Relaxed structures: Fm-3m Pb(100) on Cmcm ScGe(010)

5 cells of Pb(100) on 4 of ScGe(010), with [031] along [001]; the film is strained by +2.2% and −4.2% in the plane and +2.0% along its normal. The learned potential PET-MAD placed the film on the substrate, for up to three pairs of terminations. DFT then relaxed up to 6 Å on each side of the interface, with the rest of the substrate held and the rest of the film rigid, and the same atoms of each slab alone.

The interface (Ge24Pb25Sc24), relaxed in r2SCAN+rVV10:
73
Lattice="7.5165 0 0 0 8.0175 0 0 0 38.4" pbc="T T F"
Sc 2.809 0.005 6.543
Sc 6.567 0.005 6.543
Sc 2.809 4.014 6.543
Sc 6.567 4.014 6.543
Ge 0.929 2.009 6.777
Ge 4.688 2.009 6.777
Ge 0.929 6.018 6.777
Ge 4.688 6.018 6.777
Ge 2.811 2.005 8.676
Ge 6.569 2.005 8.676
Ge 2.811 6.013 8.676
Ge 6.569 6.013 8.676
Sc 0.932 0 9.149
Sc 4.69 0 9.149
Sc 0.932 4.009 9.149
Sc 4.69 4.009 9.149
Sc 2.819 2.004 11.419
Sc 6.577 2.004 11.419
Sc 2.819 6.013 11.419
Sc 6.577 6.013 11.419
Ge 0.94 0 11.891
Ge 4.698 0 11.891
Ge 0.94 4.009 11.891
Ge 4.698 4.009 11.891
Ge 2.819 0 13.696
Ge 6.577 0 13.696
Ge 2.819 4.009 13.696
Ge 6.577 4.009 13.696
Sc 0.94 2.004 14.168
Sc 4.698 2.004 14.168
Sc 0.94 6.013 14.168
Sc 4.698 6.013 14.168
Sc 2.808 3.985 16.445
Sc 6.571 4.009 16.45
Sc 2.811 0.01 16.455
Sc 6.576 8.015 16.458
Ge 0.937 2.001 16.921
Ge 4.711 1.994 16.918
Ge 0.943 6.013 16.895
Ge 4.663 6.011 16.877
Ge 6.539 6.009 18.666
Ge 2.829 1.989 18.753
Ge 6.574 2 18.803
Ge 2.816 6.001 18.755
Sc 0.947 4.02 19.188
Sc 4.693 4.001 19.186
Sc 0.924 8.006 19.228
Sc 4.686 7.992 19.163
Pb 7.164 5.759 21.554
Pb 1.454 2.258 21.69
Pb 2.853 7.145 21.735
Pb 5.909 0.947 21.793
Pb 4.287 4.086 22.17
Pb 3.563 1.612 24.268
Pb 6.611 3.209 24.304
Pb 2.007 4.889 24.287
Pb 5.08 6.504 24.3
Pb 0.586 8.012 24.273
Pb 5.838 0.852 26.678
Pb 1.328 2.455 26.678
Pb 4.335 4.059 26.678
Pb 7.341 5.662 26.678
Pb 2.832 7.266 26.678
Pb 0.577 0.048 29.29
Pb 3.584 1.651 29.29
Pb 6.59 3.255 29.29
Pb 2.08 4.858 29.29
Pb 5.087 6.462 29.29
Pb 5.839 0.849 31.707
Pb 1.329 2.452 31.707
Pb 4.335 4.056 31.707
Pb 7.342 5.659 31.707
Pb 2.832 7.263 31.707

The strained slab of Fm-3m Pb(100) alone (Pb25), relaxed in r2SCAN+rVV10:
25
Lattice="7.5165 0 0 0 8.0175 0 0 0 24" pbc="T T F"
Pb 5.81 0.82 7.273
Pb 1.3 2.423 7.273
Pb 4.307 4.027 7.273
Pb 7.313 5.63 7.273
Pb 2.803 7.233 7.273
Pb 0.549 0.017 9.572
Pb 3.555 1.621 9.572
Pb 6.562 3.224 9.572
Pb 2.052 4.828 9.572
Pb 5.059 6.431 9.572
Pb 5.81 0.819 11.993
Pb 1.3 2.423 11.993
Pb 4.306 4.026 11.993
Pb 7.313 5.63 11.993
Pb 2.803 7.233 11.993
Pb 0.548 0.015 14.604
Pb 3.555 1.618 14.604
Pb 6.562 3.222 14.604
Pb 2.052 4.825 14.604
Pb 5.058 6.429 14.604
Pb 5.81 0.816 17.022
Pb 1.3 2.419 17.022
Pb 4.307 4.023 17.022
Pb 7.314 5.626 17.022
Pb 2.804 7.23 17.022
